Relaxed crystal structures

ZrTiGe2N5 (P-6m2), relaxed in r2SCAN:
{"group": "P-6m2", "cell": {"a": 3.216, "c": 11.978}, "sites": [["Zr", "1a", 0, 0, 0], ["Ti", "1b", 0, 0, 0.5], ["Ge", "2h", "1/3", "2/3", 0.2542], ["N", "1f", "2/3", "1/3", 0.5], ["N", "2g", 0, 0, 0.3113], ["N", "2h", "1/3", "2/3", 0.105]]}

ZrTiGe2N5 (P3m1), relaxed in r2SCAN:
{"group": "P3m1", "cell": {"a": 3.109, "c": 12.505}, "sites": [["N", "1a", 0, 0, 0], ["Zr", "1b", "1/3", "2/3", 0.1097], ["N", "1c", "2/3", "1/3", 0.2054], ["Ge", "1c", "2/3", "1/3", 0.3539], ["N", "1b", "1/3", "2/3", 0.3982], ["Ti", "1c", "2/3", "1/3", 0.9021], ["N", "1b", "1/3", "2/3", 0.8185], ["Ge", "1b", "1/3", "2/3", 0.6696], ["N", "1c", "2/3", "1/3", 0.6248]]}

ZrTiGe2N5 (Cmcm), relaxed in r2SCAN:
{"group": "Cmcm", "cell": {"a": 2.906, "b": 9.905, "c": 12.733}, "sites": [["Ti", "4a", 0, 0, 0], ["Ge", "8f", 0, 0.2541, 0.1174], ["Zr", "4c", 0, 0.5023, 0.25], ["N", "4c", 0, 0.1653, 0.25], ["N", "8f", 0, 0.3606, 0.5569], ["N", "8f", 0, 0.1065, 0.6404]]}

ZrTiGe2N5 (R3m), relaxed in r2SCAN:
{"group": "R3m", "cell": {"a": 3.109, "c": 37.472}, "sites": [["N", "3a", 0, 0, 0], ["Zr", "3a", 0, 0, 0.37], ["N", "3a", 0, 0, 0.7353], ["Ge", "3a", 0, 0, 0.7849], ["N", "3a", 0, 0, 0.1328], ["Ti", "3a", 0, 0, 0.6339], ["N", "3a", 0, 0, 0.2727], ["Ge", "3a", 0, 0, 0.223], ["N", "3a", 0, 0, 0.875]]}

ZrTiGe2N5 (P3m1), relaxed in r2SCAN:
{"group": "P3m1", "cell": {"a": 3.124, "c": 99.714}, "sites": [["N", "1a", 0, 0, 0], ["Ge", "1b", "1/3", "2/3", 0.0054], ["N", "1b", "1/3", "2/3", 0.0241], ["Zr", "1c", "2/3", "1/3", 0.0361], ["N", "1a", 0, 0, 0.0497], ["Ti", "1b", "1/3", "2/3", 0.0617], ["N", "1c", "2/3", "1/3", 0.0736], ["Ti", "1a", 0, 0, 0.0854], ["N", "1b", "1/3", "2/3", 0.0974], ["Ti", "1c", "2/3", "1/3", 0.1093], ["N", "1a", 0, 0, 0.1212], ["Ti", "1b", "1/3", "2/3", 0.1332], ["N", "1c", "2/3", "1/3", 0.145], ["Ti", "1a", 0, 0, 0.1569], ["N", "1b", "1/3", "2/3", 0.1689], ["Ti", "1c", "2/3", "1/3", 0.1809], ["N", "1a", 0, 0, 0.1926], ["Ti", "1b", "1/3", "2/3", 0.2046], ["N", "1c", "2/3", "1/3", 0.2166], ["Ti", "1a", 0, 0, 0.2287], ["N", "1b", "1/3", "2/3", 0.2392], ["Ge", "1b", "1/3", "2/3", 0.2578], ["N", "1c", "2/3", "1/3", 0.2633], ["N", "1a", 0, 0, 0.296], ["Ge", "1b", "1/3", "2/3", 0.3016], ["N", "1b", "1/3", "2/3", 0.3202], ["Zr", "1c", "2/3", "1/3", 0.3322], ["N", "1a", 0, 0, 0.3443], ["Ge", "1a", 0, 0, 0.3629], ["N", "1b", "1/3", "2/3", 0.3684], ["N", "1a", 0, 0, 0.3966], ["Ge", "1b", "1/3", "2/3", 0.4022], ["N", "1b", "1/3", "2/3", 0.4208], ["Zr", "1c", "2/3", "1/3", 0.4328], ["N", "1a", 0, 0, 0.4448], ["Ge", "1a", 0, 0, 0.4634], ["N", "1b", "1/3", "2/3", 0.4689], ["N", "1a", 0, 0, 0.4972], ["Ge", "1b", "1/3", "2/3", 0.5027], ["N", "1b", "1/3", "2/3", 0.5214], ["Zr", "1c", "2/3", "1/3", 0.5334], ["N", "1a", 0, 0, 0.5454], ["Ge", "1a", 0, 0, 0.564], ["N", "1b", "1/3", "2/3", 0.5695], ["N", "1a", 0, 0, 0.5978], ["Ge", "1b", "1/3", "2/3", 0.6033], ["N", "1b", "1/3", "2/3", 0.6219], ["Zr", "1c", "2/3", "1/3", 0.6339], ["N", "1a", 0, 0, 0.646], ["Ge", "1a", 0, 0, 0.6646], ["N", "1b", "1/3", "2/3", 0.6701], ["N", "1a", 0, 0, 0.6984], ["Ge", "1b", "1/3", "2/3", 0.7039], ["N", "1b", "1/3", "2/3", 0.7225], ["Zr", "1c", "2/3", "1/3", 0.7345], ["N", "1a", 0, 0, 0.7465], ["Ge", "1a", 0, 0, 0.7651], ["N", "1b", "1/3", "2/3", 0.7707], ["N", "1a", 0, 0, 0.7989], ["Ge", "1b", "1/3", "2/3", 0.8045], ["N", "1b", "1/3", "2/3", 0.8231], ["Zr", "1c", "2/3", "1/3", 0.8351], ["N", "1a", 0, 0, 0.8471], ["Ge", "1a", 0, 0, 0.8657], ["N", "1b", "1/3", "2/3", 0.8712], ["N", "1a", 0, 0, 0.8995], ["Ge", "1b", "1/3", "2/3", 0.905], ["N", "1b", "1/3", "2/3", 0.9236], ["Zr", "1c", "2/3", "1/3", 0.9356], ["N", "1a", 0, 0, 0.9477], ["Ge", "1a", 0, 0, 0.9663], ["N", "1b", "1/3", "2/3", 0.9718]]}

ZrTiGe2N5 (P21/m), relaxed in r2SCAN:
{"group": "P2_1/m", "cell": {"a": 5.376, "b": 3.11, "c": 12.618, "beta": 98.16}, "sites": [["N", "2e", 0.7369, 0.25, 0.0009], ["Zr", "2e", 0.1186, 0.25, 0.106], ["Ti", "2e", 0.617, 0.75, 0.1026], ["N", "2e", 0.4936, 0.25, 0.1914], ["N", "2e", 0.9681, 0.75, 0.1962], ["Ge", "2e", 0.5328, 0.25, 0.3404], ["Ge", "2e", 0.0291, 0.75, 0.345], ["N", "2e", 0.8788, 0.25, 0.3899], ["N", "2e", 0.3792, 0.75, 0.3835]]}

ZrTiGe2N5 (P21/m), relaxed in r2SCAN:
{"group": "P2_1/m", "cell": {"a": 7.829, "b": 3.106, "c": 26.608, "beta": 94.69}, "sites": [["Ti", "2e", 0.668, 0.75, 0.0144], ["N", "2e", 0.173, 0.75, 0.016], ["Ti", "2e", 0.0123, 0.25, 0.0476], ["N", "2e", 0.5119, 0.25, 0.0473], ["Ti", "2e", 0.3506, 0.75, 0.0793], ["N", "2e", 0.868, 0.75, 0.0795], ["Zr", "2e", 0.7103, 0.25, 0.1169], ["N", "2e", 0.2103, 0.25, 0.113], ["Zr", "2e", 0.0526, 0.75, 0.1593], ["N", "2e", 0.5316, 0.75, 0.1431], ["Zr", "2e", 0.4204, 0.25, 0.1891], ["N", "2e", 0.9008, 0.25, 0.1742], ["N", "2e", 0.26, 0.75, 0.2198], ["N", "2e", 0.6087, 0.25, 0.2465], ["Ge", "2e", 0.6288, 0.75, 0.2835], ["Ge", "2e", 0.9354, 0.25, 0.3436], ["Ge", "2e", 0.2336, 0.75, 0.29], ["N", "2e", 0.8218, 0.75, 0.3258], ["N", "2e", 0.1256, 0.25, 0.3075], ["N", "2e", 0.4479, 0.75, 0.3227], ["N", "2e", 0.9841, 0.25, 0.4119], ["Ge", "2e", 0.8083, 0.25, 0.453], ["Ge", "2e", 0.5023, 0.75, 0.3904], ["Ge", "2e", 0.2027, 0.25, 0.4409], ["N", "2e", 0.8122, 0.75, 0.4905], ["N", "2e", 0.6161, 0.25, 0.409], ["N", "2e", 0.3062, 0.75, 0.4231]]}

ZrTiGe2N5 (P21/m), relaxed in r2SCAN:
{"group": "P2_1/m", "cell": {"a": 7.921, "b": 3.098, "c": 26.051, "beta": 94.48}, "sites": [["Zr", "2e", 0.6768, 0.75, 0.0181], ["N", "2e", 0.1637, 0.75, 0.0177], ["Ti", "2e", 0.0165, 0.25, 0.0496], ["N", "2e", 0.5098, 0.25, 0.0527], ["Ti", "2e", 0.3506, 0.75, 0.0841], ["N", "2e", 0.8656, 0.75, 0.0866], ["Zr", "2e", 0.7089, 0.25, 0.1297], ["N", "2e", 0.2113, 0.25, 0.1176], ["Zr", "2e", 0.0571, 0.75, 0.1626], ["N", "2e", 0.5211, 0.75, 0.1479], ["Ti", "2e", 0.4092, 0.25, 0.189], ["N", "2e", 0.9094, 0.25, 0.1823], ["N", "2e", 0.272, 0.75, 0.2199], ["N", "2e", 0.5963, 0.25, 0.2402], ["Ge", "2e", 0.6251, 0.75, 0.2786], ["Ge", "2e", 0.9338, 0.25, 0.3396], ["Ge", "2e", 0.2405, 0.75, 0.2904], ["N", "2e", 0.8224, 0.75, 0.3194], ["N", "2e", 0.1334, 0.25, 0.3084], ["N", "2e", 0.4544, 0.75, 0.3217], ["N", "2e", 0.9808, 0.25, 0.4095], ["Ge", "2e", 0.811, 0.25, 0.4533], ["Ge", "2e", 0.5048, 0.75, 0.3907], ["Ge", "2e", 0.1985, 0.25, 0.4383], ["N", "2e", 0.8175, 0.75, 0.4916], ["N", "2e", 0.6168, 0.25, 0.4102], ["N", "2e", 0.3037, 0.75, 0.4209]]}

ZrTiGe2N5 (P2/c), relaxed in r2SCAN:
{"group": "P2/c", "cell": {"a": 12.621, "b": 6.218, "c": 5.382, "beta": 98.11}, "sites": [["N", "2e", 0, 0.1332, 0.25], ["N", "2e", 0, 0.6155, 0.25], ["Zr", "4g", 0.1067, 0.8685, 0.1206], ["Ti", "4g", 0.1021, 0.3802, 0.1164], ["N", "4g", 0.1954, 0.8655, 0.4916], ["N", "4g", 0.1921, 0.3866, 0.4722], ["Ge", "4g", 0.3438, 0.8734, 0.5331], ["Ge", "4g", 0.3414, 0.3768, 0.5293], ["N", "4g", 0.3864, 0.8745, 0.8817], ["N", "4g", 0.387, 0.3754, 0.8767]]}

ZrTiGe2N5 (P21/m), relaxed in r2SCAN:
{"group": "P2_1/m", "cell": {"a": 7.895, "b": 3.096, "c": 26.326, "beta": 94.24}, "sites": [["Ti", "2e", 0.6749, 0.75, 0.0179], ["N", "2e", 0.1647, 0.75, 0.0145], ["Ti", "2e", 0.0065, 0.25, 0.048], ["N", "2e", 0.5237, 0.25, 0.0487], ["Zr", "2e", 0.3541, 0.75, 0.0814], ["N", "2e", 0.8649, 0.75, 0.0825], ["Zr", "2e", 0.7158, 0.25, 0.1249], ["N", "2e", 0.2076, 0.25, 0.1184], ["Zr", "2e", 0.0628, 0.75, 0.1644], ["N", "2e", 0.5341, 0.75, 0.1501], ["Ti", "2e", 0.4254, 0.25, 0.1914], ["N", "2e", 0.9088, 0.25, 0.1799], ["N", "2e", 0.2777, 0.75, 0.2207], ["N", "2e", 0.6013, 0.25, 0.244], ["Ge", "2e", 0.6293, 0.75, 0.2815], ["Ge", "2e", 0.9382, 0.25, 0.3411], ["Ge", "2e", 0.2436, 0.75, 0.2906], ["N", "2e", 0.8259, 0.75, 0.3218], ["N", "2e", 0.1347, 0.25, 0.3082], ["N", "2e", 0.4554, 0.75, 0.3232], ["N", "2e", 0.984, 0.25, 0.4103], ["Ge", "2e", 0.812, 0.25, 0.4532], ["Ge", "2e", 0.506, 0.75, 0.3915], ["Ge", "2e", 0.2008, 0.25, 0.4395], ["N", "2e", 0.8175, 0.75, 0.4912], ["N", "2e", 0.6187, 0.25, 0.4104], ["N", "2e", 0.3063, 0.75, 0.4224]]}

Zr2TiGe3N8 (P21/m), relaxed in r2SCAN:
{"group": "P2_1/m", "cell": {"a": 8.074, "b": 3.123, "c": 13.701, "beta": 81.83}, "sites": [["Zr", "2e", 0.6614, 0.25, 0.0511], ["N", "2e", 0.1733, 0.25, 0.0304], ["Zr", "2e", 0.9862, 0.75, 0.1148], ["N", "2e", 0.4625, 0.75, 0.0914], ["Ti", "2e", 0.3176, 0.25, 0.1659], ["N", "2e", 0.8296, 0.25, 0.1507], ["N", "2e", 0.163, 0.75, 0.2232], ["N", "2e", 0.4619, 0.25, 0.2664], ["Ge", "2e", 0.4666, 0.75, 0.3384], ["Ge", "2e", 0.7405, 0.25, 0.4451], ["Ge", "2e", 0.0813, 0.75, 0.3586], ["N", "2e", 0.6424, 0.75, 0.4086], ["N", "2e", 0.9614, 0.25, 0.3897], ["N", "2e", 0.2665, 0.75, 0.4215]]}

ZrTiGe2N5 (C2/m), relaxed in r2SCAN:
{"group": "C2/m", "cell": {"a": 25.061, "b": 9.325, "c": 5.385, "beta": 94.04}, "sites": [["Zr", "4i", 0.0545, 0, 0.6829], ["Zr", "8j", 0.0538, 0.1773, 0.1835], ["Ti", "4i", 0.4506, 0, 0.8116], ["Ti", "8j", 0.0508, 0.3451, 0.6816], ["Ge", "4i", 0.1736, 0, 0.3883], ["Ge", "4i", 0.3311, 0, 0.1074], ["Ge", "8j", 0.1709, 0.3354, 0.3935], ["Ge", "8j", 0.1719, 0.1686, 0.8883], ["N", "2a", 0, 0, 0], ["N", "2d", 0, 0.5, 0.5], ["N", "4g", 0, 0.3417, 0], ["N", "4h", 0, 0.1726, 0.5], ["N", "4i", 0.0992, 0, 0.3595], ["N", "4i", 0.1932, 0, 0.0587], ["N", "4i", 0.3063, 0, 0.4292], ["N", "4i", 0.4057, 0, 0.1321], ["N", "8j", 0.0964, 0.3434, 0.3769], ["N", "8j", 0.0975, 0.1757, 0.8559], ["N", "8j", 0.1925, 0.3349, 0.0668], ["N", "8j", 0.194, 0.168, 0.5625]]}
